Relaxed surfaces of BiLa3Se3 (Pm-3m)

Miller indices refer to the conventional cell with roughly a = 6.2 Å. A slab's termination, or an adsorbate's site, needn't be the most stable one. Unless it was free, the lattice is the bulk crystal's, which may come from another functional.

A (110) slab (4 Bi, 12 La and 12 Se atoms), relaxed in r2SCAN+rVV10:
28
Lattice="6.2339 0 0 0 8.8161 0 0 0 33.2721" pbc="T T F"
Se 3.117 6.547 7.912
La 0 6.986 8.108
Bi 0 4.288 9.693
La 3.117 4.686 10.219
Se 0 8.597 10.322
La 0 2.173 12.071
Se 3.117 2.205 12.131
La 0 6.398 12.345
Se 3.117 6.6 12.397
Bi 0 8.8 14.385
La 3.117 0.107 14.453
Se 0 4.299 14.462
La 0 2.197 16.627
Se 3.117 2.231 16.637
La 0 6.605 16.645
Se 3.117 6.639 16.635
La 3.117 4.515 18.819
Se 0 8.707 18.81
Bi 0 4.392 18.887
La 0 1.99 20.927
Se 3.117 2.192 20.875
Se 3.117 6.613 21.142
La 0 6.581 21.201
Se 0 4.189 22.95
La 3.117 0.278 23.053
Bi 0 8.696 23.579
La 0 2.578 25.164
Se 3.117 2.139 25.36

A (110) slab (4 Bi, 12 La and 12 Se atoms), relaxed in r2SCAN+rVV10 with the first 14 atoms held:
28
Lattice="6.2339 0 0 0 8.8161 0 0 0 31.0681" pbc="T T F"
Se 0 0 12.228
Bi 0 4.408 12.228
La 3.117 4.408 12.228
La 0 2.204 14.432
Se 3.117 2.204 14.432
La 0 6.612 14.432
Se 3.117 6.612 14.432
Bi 0 0 16.636
La 3.117 0 16.636
Se 0 4.408 16.636
La 0 2.204 18.84
Se 3.117 2.204 18.84
La 0 6.612 18.84
Se 3.117 6.612 18.84
Bi 0 0 7.399
La 3.117 0 8.228
Se 0 4.408 8.306
La 0 2.144 9.942
La 0 6.672 9.942
Se 3.117 2.187 10.094
Se 3.117 6.629 10.094
Se 0 0 21.039
La 3.117 4.408 21.046
Bi 0 4.408 21.219
La 0 1.953 23.129
La 0 6.863 23.129
Se 3.117 2.295 23.266
Se 3.117 6.521 23.266

A (100) slab (3 Bi, 9 La and 9 Se atoms), relaxed in r2SCAN+rVV10 with the first 7 atoms held:
21
Lattice="6.2339 0 0 0 6.2339 0 0 0 31.2247" pbc="T T F"
Bi 0 0 14.054
La 3.117 0 14.054
La 0 3.117 14.054
Se 3.117 3.117 14.054
La 0 0 17.171
Se 3.117 0 17.171
Se 0 3.117 17.171
Bi 0 0 7.459
Se 3.117 3.117 7.683
La 3.117 0 8.036
La 0 3.117 8.036
La 0 0 10.882
Se 3.117 0 10.908
Se 0 3.117 10.908
Se 3.117 3.117 20.196
Bi 0 0 20.331
La 3.117 0 20.343
La 0 3.117 20.343
Se 3.117 0 23.268
Se 0 3.117 23.268
La 0 0 23.516

A (310) slab (6 Bi, 18 La and 18 Se atoms), relaxed in r2SCAN+rVV10 with the first 14 atoms held:
42
Lattice="6.2339 0 0 0 19.7133 0 0 0 26.4823" pbc="T T F"
Bi 0 7.885 11.763
La 3.117 7.885 11.763
Se 0 17.742 11.763
La 0 4.928 12.748
Se 3.117 4.928 12.748
La 0 14.785 12.748
Se 3.117 14.785 12.748
Bi 0 1.971 13.734
La 3.117 1.971 13.734
Se 0 11.828 13.734
La 0 8.871 14.72
Se 3.117 8.871 14.72
La 0 18.728 14.72
Se 3.117 18.728 14.72
Bi 0 0.057 7.498
Se 0 9.41 8.041
La 3.117 19.482 8.124
La 0 6.714 8.723
Se 3.117 16.626 8.663
La 0 16.907 9.019
Se 3.117 6.772 9.131
Bi 0 13.847 9.612
La 3.117 13.769 10.035
Se 0 3.979 10.067
La 0 10.761 10.427
La 0 1.19 10.563
Se 3.117 0.965 10.737
Se 3.117 10.916 10.748
La 3.117 15.861 15.822
Se 0 5.953 15.933
Bi 0 15.779 15.936
La 0 12.65 16.417
Se 3.117 2.899 16.534
La 0 2.954 16.702
Se 3.117 12.826 16.817
La 3.117 9.787 17.442
Se 0 0.107 17.531
Bi 0 9.938 18.019
La 0 6.913 18.569
Se 3.117 16.849 18.647
La 0 17.348 18.688
Se 3.117 7.213 18.925
